Relaxed structures from a DFT study of CH2CHCH2 adsorbed on Ir(111) precovered with 3.7 CH3C per nm²

They can include metastable forms and reference structures, such as a clean host or a free molecule. Learned potentials proposed many of the starting structures, and made any amorphous part.

A slab (C15H23Ir150), relaxed in rev-vdW-DF2 with the first 100 atoms held:
188
Lattice="13.643 0 0 -6.8215 11.8152 0 0 0 27.5" pbc="T T F"
Ir 1.364 0.788 6
Ir 4.093 0.788 6
Ir 6.821 0.788 6
Ir 9.55 0.788 6
Ir 12.279 0.788 6
Ir 0 3.151 6
Ir 2.729 3.151 6
Ir 5.457 3.151 6
Ir 8.186 3.151 6
Ir 10.914 3.151 6
Ir -1.364 5.514 6
Ir 1.364 5.514 6
Ir 4.093 5.514 6
Ir 6.822 5.514 6
Ir 9.55 5.514 6
Ir -2.729 7.877 6
Ir 0 7.877 6
Ir 2.729 7.877 6
Ir 5.457 7.877 6
Ir 8.186 7.877 6
Ir -4.093 10.24 6
Ir -1.364 10.24 6
Ir 1.364 10.24 6
Ir 4.093 10.24 6
Ir 6.822 10.24 6
Ir 0 0 8.228
Ir 2.729 0 8.228
Ir 5.457 0 8.228
Ir 8.186 0 8.228
Ir 10.914 0 8.228
Ir -1.364 2.363 8.228
Ir 1.364 2.363 8.228
Ir 4.093 2.363 8.228
Ir 6.822 2.363 8.228
Ir 9.55 2.363 8.228
Ir -2.729 4.726 8.228
Ir 0 4.726 8.228
Ir 2.729 4.726 8.228
Ir 5.457 4.726 8.228
Ir 8.186 4.726 8.228
Ir -4.093 7.089 8.228
Ir -1.364 7.089 8.228
Ir 1.364 7.089 8.228
Ir 4.093 7.089 8.228
Ir 6.821 7.089 8.228
Ir -5.457 9.452 8.228
Ir -2.729 9.452 8.228
Ir 0 9.452 8.228
Ir 2.729 9.452 8.228
Ir 5.457 9.452 8.228
Ir 0 1.575 10.456
Ir 2.729 1.575 10.456
Ir 5.457 1.575 10.456
Ir 8.186 1.575 10.456
Ir 10.914 1.575 10.456
Ir -1.364 3.938 10.456
Ir 1.364 3.938 10.456
Ir 4.093 3.938 10.456
Ir 6.822 3.938 10.456
Ir 9.55 3.938 10.456
Ir -2.729 6.301 10.456
Ir 0 6.301 10.456
Ir 2.729 6.301 10.456
Ir 5.457 6.301 10.456
Ir 8.186 6.301 10.456
Ir -4.093 8.665 10.456
Ir -1.364 8.665 10.456
Ir 1.364 8.665 10.456
Ir 4.093 8.665 10.456
Ir 6.821 8.665 10.456
Ir -5.457 11.027 10.456
Ir -2.729 11.027 10.456
Ir 0 11.027 10.456
Ir 2.729 11.027 10.456
Ir 5.457 11.027 10.456
Ir 1.364 0.788 12.684
Ir 4.093 0.788 12.684
Ir 6.821 0.788 12.684
Ir 9.55 0.788 12.684
Ir 12.279 0.788 12.684
Ir 0 3.151 12.684
Ir 2.729 3.151 12.684
Ir 5.457 3.151 12.684
Ir 8.186 3.151 12.684
Ir 10.914 3.151 12.684
Ir -1.364 5.514 12.684
Ir 1.364 5.514 12.684
Ir 4.093 5.514 12.684
Ir 6.822 5.514 12.684
Ir 9.55 5.514 12.684
Ir -2.729 7.877 12.684
Ir 0 7.877 12.684
Ir 2.729 7.877 12.684
Ir 5.457 7.877 12.684
Ir 8.186 7.877 12.684
Ir -4.093 10.24 12.684
Ir -1.364 10.24 12.684
Ir 1.364 10.24 12.684
Ir 4.093 10.24 12.684
Ir 6.822 10.24 12.684
Ir 2.722 0.006 14.874
Ir 8.192 0.004 14.868
Ir 1.361 2.365 14.902
Ir 4.097 2.368 14.925
Ir 6.833 2.362 14.891
Ir 9.549 2.372 14.905
Ir 12.277 2.362 14.875
Ir -2.729 4.731 14.906
Ir -0.002 4.722 14.902
Ir 2.736 4.73 14.92
Ir 5.453 4.726 14.903
Ir 8.188 4.728 14.877
Ir -4.083 7.089 14.888
Ir -1.363 7.083 14.875
Ir 1.371 7.087 14.929
Ir 4.093 7.085 14.906
Ir 6.8 7.077 14.911
Ir -0.008 9.448 14.906
Ir -5.451 9.46 14.89
Ir -2.729 9.452 14.927
Ir 2.732 9.459 14.89
Ir 5.461 9.453 14.874
Ir -1.371 11.81 14.908
Ir 4.103 11.81 14.904
Ir 6.822 11.81 14.907
Ir 8.178 1.526 17.067
Ir 5.508 1.618 17.081
Ir 1.354 3.933 17.064
Ir 6.791 3.91 17.148
Ir -2.725 6.309 17.145
Ir 5.466 6.304 17.06
Ir -4.157 8.627 17.075
Ir 1.427 8.687 17.077
Ir 4.052 8.662 17.148
Ir -5.453 11.028 17.142
Ir 2.679 11.044 17.068
Ir 5.452 11.024 17.148
Ir 10.858 1.545 17.161
Ir -0.004 1.561 17.158
Ir 2.708 1.593 17.151
Ir -1.384 3.938 17.153
Ir 4.093 3.896 17.194
Ir 9.55 3.935 17.153
Ir 0.008 6.274 17.156
Ir 2.687 6.322 17.201
Ir 8.189 6.343 17.166
Ir 6.864 8.643 17.175
Ir -0.004 11.028 17.19
Ir -1.36 8.685 17.267
Ir -2.71 11.024 17.263
C 12.25 2.344 18.404
C 8.161 4.727 18.395
C 5.449 9.427 18.397
C 2.674 0.042 18.451
C -1.352 7.021 18.454
C -1.303 10.28 18.541
C 4.013 4.016 19.344
C 3.938 5.452 19.306
H 4.89 6.006 19.392
C 2.727 6.221 19.355
H 3.115 3.504 19.708
H 4.948 3.599 19.732
H 1.838 5.691 19.717
H 2.82 7.243 19.735
C 2.544 0.109 19.935
C 12.242 2.342 19.897
C 8.166 4.716 19.889
C -1.359 6.875 19.938
C 5.442 9.44 19.891
C -1.187 10.346 20.023
H 1.61 0.628 20.21
H -1.383 5.807 20.213
H 12.236 1.308 20.279
H -0.506 2.857 20.286
H 11.345 2.859 20.277
H 8.172 3.679 20.265
H 7.272 5.228 20.286
H 9.058 5.237 20.274
H 5.443 8.411 20.291
H 4.546 9.962 20.266
H 6.338 9.957 20.275
H 3.392 0.658 20.379
H -0.457 7.329 20.381
H -2.247 7.367 20.372
H -0.261 9.851 20.358
H -4.302 10.91 20.369
H -1.152 11.396 20.358
H -2.044 9.852 20.51

A slab (C15H23Ir150), relaxed in rev-vdW-DF2 with the first 100 atoms held:
188
Lattice="13.643 0 0 -6.8215 11.8152 0 0 0 27.5" pbc="T T F"
Ir 1.364 0.788 6
Ir 4.093 0.788 6
Ir 6.821 0.788 6
Ir 9.55 0.788 6
Ir 12.279 0.788 6
Ir 0 3.151 6
Ir 2.729 3.151 6
Ir 5.457 3.151 6
Ir 8.186 3.151 6
Ir 10.914 3.151 6
Ir -1.364 5.514 6
Ir 1.364 5.514 6
Ir 4.093 5.514 6
Ir 6.822 5.514 6
Ir 9.55 5.514 6
Ir -2.729 7.877 6
Ir 0 7.877 6
Ir 2.729 7.877 6
Ir 5.457 7.877 6
Ir 8.186 7.877 6
Ir -4.093 10.24 6
Ir -1.364 10.24 6
Ir 1.364 10.24 6
Ir 4.093 10.24 6
Ir 6.822 10.24 6
Ir 0 0 8.228
Ir 2.729 0 8.228
Ir 5.457 0 8.228
Ir 8.186 0 8.228
Ir 10.914 0 8.228
Ir -1.364 2.363 8.228
Ir 1.364 2.363 8.228
Ir 4.093 2.363 8.228
Ir 6.822 2.363 8.228
Ir 9.55 2.363 8.228
Ir -2.729 4.726 8.228
Ir 0 4.726 8.228
Ir 2.729 4.726 8.228
Ir 5.457 4.726 8.228
Ir 8.186 4.726 8.228
Ir -4.093 7.089 8.228
Ir -1.364 7.089 8.228
Ir 1.364 7.089 8.228
Ir 4.093 7.089 8.228
Ir 6.821 7.089 8.228
Ir -5.457 9.452 8.228
Ir -2.729 9.452 8.228
Ir 0 9.452 8.228
Ir 2.729 9.452 8.228
Ir 5.457 9.452 8.228
Ir 0 1.575 10.456
Ir 2.729 1.575 10.456
Ir 5.457 1.575 10.456
Ir 8.186 1.575 10.456
Ir 10.914 1.575 10.456
Ir -1.364 3.938 10.456
Ir 1.364 3.938 10.456
Ir 4.093 3.938 10.456
Ir 6.822 3.938 10.456
Ir 9.55 3.938 10.456
Ir -2.729 6.301 10.456
Ir 0 6.301 10.456
Ir 2.729 6.301 10.456
Ir 5.457 6.301 10.456
Ir 8.186 6.301 10.456
Ir -4.093 8.665 10.456
Ir -1.364 8.665 10.456
Ir 1.364 8.665 10.456
Ir 4.093 8.665 10.456
Ir 6.821 8.665 10.456
Ir -5.457 11.027 10.456
Ir -2.729 11.027 10.456
Ir 0 11.027 10.456
Ir 2.729 11.027 10.456
Ir 5.457 11.027 10.456
Ir 1.364 0.788 12.684
Ir 4.093 0.788 12.684
Ir 6.821 0.788 12.684
Ir 9.55 0.788 12.684
Ir 12.279 0.788 12.684
Ir 0 3.151 12.684
Ir 2.729 3.151 12.684
Ir 5.457 3.151 12.684
Ir 8.186 3.151 12.684
Ir 10.914 3.151 12.684
Ir -1.364 5.514 12.684
Ir 1.364 5.514 12.684
Ir 4.093 5.514 12.684
Ir 6.822 5.514 12.684
Ir 9.55 5.514 12.684
Ir -2.729 7.877 12.684
Ir 0 7.877 12.684
Ir 2.729 7.877 12.684
Ir 5.457 7.877 12.684
Ir 8.186 7.877 12.684
Ir -4.093 10.24 12.684
Ir -1.364 10.24 12.684
Ir 1.364 10.24 12.684
Ir 4.093 10.24 12.684
Ir 6.822 10.24 12.684
Ir 5.456 -0.001 14.879
Ir -1.366 2.365 14.877
Ir 1.366 2.37 14.887
Ir 4.094 2.377 14.929
Ir 6.834 2.357 14.9
Ir 9.547 2.369 14.891
Ir -2.726 4.729 14.903
Ir -0.004 4.721 14.903
Ir 2.736 4.73 14.909
Ir 5.447 4.723 14.925
Ir 8.185 4.728 14.879
Ir -4.093 7.088 14.908
Ir -1.362 7.09 14.871
Ir 1.372 7.097 14.925
Ir 4.076 7.08 14.908
Ir 6.828 7.082 14.89
Ir -5.45 9.449 14.877
Ir 0.002 9.445 14.905
Ir 2.727 9.448 14.879
Ir -2.726 9.452 14.909
Ir 5.459 9.462 14.902
Ir -4.079 11.811 14.893
Ir 1.356 11.813 14.891
Ir 4.105 11.809 14.905
Ir 6.813 11.808 14.899
Ir 1.351 3.937 17.05
Ir 2.684 1.572 17.074
Ir 8.227 1.55 17.07
Ir -2.732 6.297 17.149
Ir 5.456 6.344 17.065
Ir -2.726 11.024 17.149
Ir 5.465 11.026 17.059
Ir 0.049 1.54 17.172
Ir 5.471 1.603 17.156
Ir 10.873 1.559 17.163
Ir -1.37 3.933 17.151
Ir 6.801 3.908 17.157
Ir 9.566 3.931 17.151
Ir 0.037 6.269 17.163
Ir 2.725 6.28 17.153
Ir 8.189 6.301 17.153
Ir 4.147 8.647 17.163
Ir 6.788 8.636 17.162
Ir -4.088 8.662 17.158
Ir -1.36 8.663 17.151
Ir 1.368 8.679 17.151
Ir 0.013 11.016 17.154
Ir -5.448 11.074 17.16
Ir 2.723 11.074 17.158
Ir 4.11 3.91 17.297
C 5.466 0.01 18.407
C 12.287 2.331 18.399
C 8.184 4.711 18.405
C -1.344 7.074 18.407
C 2.765 9.467 18.398
C 8.17 9.465 18.399
C 3.141 4.501 19.305
C 2.894 5.948 19.26
C 4.424 3.907 19.447
H 2.264 3.859 19.472
H 3.737 6.542 19.639
H 5.263 4.551 19.721
H 1.942 6.242 19.72
H 4.493 2.883 19.818
C 12.275 2.334 19.892
C 8.225 4.714 19.898
C -1.35 7.074 19.899
C 2.755 9.522 19.89
C 8.171 9.464 19.892
C -1.35 11.803 19.899
H 1.864 10.067 20.243
H 4.56 0.464 20.298
H 6.352 0.525 20.291
H 12.279 1.301 20.279
H 11.372 2.845 20.266
H -0.48 2.857 20.284
H 8.178 3.683 20.288
H 9.159 5.181 20.251
H 7.377 5.287 20.311
H -1.35 6.04 20.284
H -2.247 7.591 20.28
H -0.457 7.593 20.288
H 8.172 8.429 20.274
H 2.74 8.51 20.325
H -4.577 9.983 20.273
H 3.653 10.046 20.259
H 7.276 9.979 20.278
H -1.317 10.762 20.264

A slab (C15H23Ir150), relaxed in rev-vdW-DF2 with the first 100 atoms held:
188
Lattice="13.643 0 0 -6.8215 11.8152 0 0 0 27.5" pbc="T T F"
Ir 1.364 0.788 6
Ir 4.093 0.788 6
Ir 6.821 0.788 6
Ir 9.55 0.788 6
Ir 12.279 0.788 6
Ir 0 3.151 6
Ir 2.729 3.151 6
Ir 5.457 3.151 6
Ir 8.186 3.151 6
Ir 10.914 3.151 6
Ir -1.364 5.514 6
Ir 1.364 5.514 6
Ir 4.093 5.514 6
Ir 6.822 5.514 6
Ir 9.55 5.514 6
Ir -2.729 7.877 6
Ir 0 7.877 6
Ir 2.729 7.877 6
Ir 5.457 7.877 6
Ir 8.186 7.877 6
Ir -4.093 10.24 6
Ir -1.364 10.24 6
Ir 1.364 10.24 6
Ir 4.093 10.24 6
Ir 6.822 10.24 6
Ir 0 0 8.228
Ir 2.729 0 8.228
Ir 5.457 0 8.228
Ir 8.186 0 8.228
Ir 10.914 0 8.228
Ir -1.364 2.363 8.228
Ir 1.364 2.363 8.228
Ir 4.093 2.363 8.228
Ir 6.822 2.363 8.228
Ir 9.55 2.363 8.228
Ir -2.729 4.726 8.228
Ir 0 4.726 8.228
Ir 2.729 4.726 8.228
Ir 5.457 4.726 8.228
Ir 8.186 4.726 8.228
Ir -4.093 7.089 8.228
Ir -1.364 7.089 8.228
Ir 1.364 7.089 8.228
Ir 4.093 7.089 8.228
Ir 6.821 7.089 8.228
Ir -5.457 9.452 8.228
Ir -2.729 9.452 8.228
Ir 0 9.452 8.228
Ir 2.729 9.452 8.228
Ir 5.457 9.452 8.228
Ir 0 1.575 10.456
Ir 2.729 1.575 10.456
Ir 5.457 1.575 10.456
Ir 8.186 1.575 10.456
Ir 10.914 1.575 10.456
Ir -1.364 3.938 10.456
Ir 1.364 3.938 10.456
Ir 4.093 3.938 10.456
Ir 6.822 3.938 10.456
Ir 9.55 3.938 10.456
Ir -2.729 6.301 10.456
Ir 0 6.301 10.456
Ir 2.729 6.301 10.456
Ir 5.457 6.301 10.456
Ir 8.186 6.301 10.456
Ir -4.093 8.665 10.456
Ir -1.364 8.665 10.456
Ir 1.364 8.665 10.456
Ir 4.093 8.665 10.456
Ir 6.821 8.665 10.456
Ir -5.457 11.027 10.456
Ir -2.729 11.027 10.456
Ir 0 11.027 10.456
Ir 2.729 11.027 10.456
Ir 5.457 11.027 10.456
Ir 1.364 0.788 12.684
Ir 4.093 0.788 12.684
Ir 6.821 0.788 12.684
Ir 9.55 0.788 12.684
Ir 12.279 0.788 12.684
Ir 0 3.151 12.684
Ir 2.729 3.151 12.684
Ir 5.457 3.151 12.684
Ir 8.186 3.151 12.684
Ir 10.914 3.151 12.684
Ir -1.364 5.514 12.684
Ir 1.364 5.514 12.684
Ir 4.093 5.514 12.684
Ir 6.822 5.514 12.684
Ir 9.55 5.514 12.684
Ir -2.729 7.877 12.684
Ir 0 7.877 12.684
Ir 2.729 7.877 12.684
Ir 5.457 7.877 12.684
Ir 8.186 7.877 12.684
Ir -4.093 10.24 12.684
Ir -1.364 10.24 12.684
Ir 1.364 10.24 12.684
Ir 4.093 10.24 12.684
Ir 6.822 10.24 12.684
Ir 2.721 0.005 14.874
Ir 5.455 0.002 14.925
Ir 8.191 0.004 14.875
Ir 10.913 0 14.911
Ir 1.363 2.364 14.899
Ir 4.099 2.359 14.906
Ir 6.828 2.354 14.89
Ir 9.546 2.363 14.911
Ir 12.276 2.363 14.874
Ir 0.009 4.719 14.898
Ir 2.738 4.732 14.918
Ir 5.45 4.727 14.908
Ir 8.182 4.723 14.878
Ir 10.905 4.726 14.9
Ir -4.09 7.082 14.893
Ir -1.36 7.084 14.874
Ir 1.382 7.079 14.922
Ir 4.088 7.091 14.912
Ir 6.802 7.081 14.902
Ir -5.453 9.462 14.896
Ir -2.726 9.459 14.911
Ir -0.004 9.459 14.908
Ir 2.721 9.459 14.895
Ir 5.457 9.459 14.873
Ir -6.821 11.812 14.909
Ir 5.462 6.311 17.048
Ir 2.717 1.608 17.148
Ir 5.467 1.643 17.076
Ir 8.181 1.574 17.15
Ir 10.912 1.59 17.146
Ir 1.359 3.939 17.058
Ir -2.687 6.335 17.068
Ir -0.027 6.316 17.065
Ir -4.129 8.611 17.084
Ir 1.396 8.634 17.071
Ir -5.449 11.038 17.143
Ir 5.456 11.035 17.146
Ir 0.005 1.579 17.157
Ir 4.085 3.918 17.181
Ir 6.791 3.911 17.156
Ir 9.553 3.947 17.154
Ir -1.377 4.011 17.169
Ir 8.177 6.351 17.165
Ir 6.872 8.648 17.172
Ir -1.369 8.667 17.188
Ir 4.045 8.67 17.153
Ir 2.722 11.033 17.156
Ir 2.716 6.313 17.297
Ir -2.713 11.02 17.264
Ir -0.022 11.017 17.273
C 2.678 0.054 18.449
C -1.363 2.399 18.404
C 8.165 4.744 18.397
C 5.458 9.435 18.394
C 8.24 0.037 18.465
C -1.372 10.164 18.543
C 3.89 4.262 19.279
C 3.644 5.714 19.303
C 2.366 6.33 19.436
H 4.526 6.347 19.477
H 3.05 3.667 19.662
H 1.508 5.706 19.704
H 4.838 3.973 19.752
H 2.317 7.359 19.8
C 2.556 0.138 19.933
C 8.359 0.119 19.949
C -1.372 2.39 19.897
C 8.166 4.735 19.89
C 5.451 9.458 19.888
C -1.375 10.03 20.025
H 1.633 0.675 20.206
H 9.276 0.665 20.224
H 12.264 1.352 20.273
H -0.478 2.901 20.292
H 11.377 2.91 20.279
H 8.171 3.699 20.267
H 7.269 5.246 20.281
H 9.057 5.257 20.277
H 5.453 8.433 20.297
H 4.555 9.983 20.259
H 6.347 9.979 20.267
H 3.415 0.68 20.364
H 7.494 0.651 20.38
H -2.266 9.473 20.357
H -0.483 9.475 20.361
H -4.304 10.945 20.379
H 1.584 10.926 20.395
H -1.377 11.018 20.514
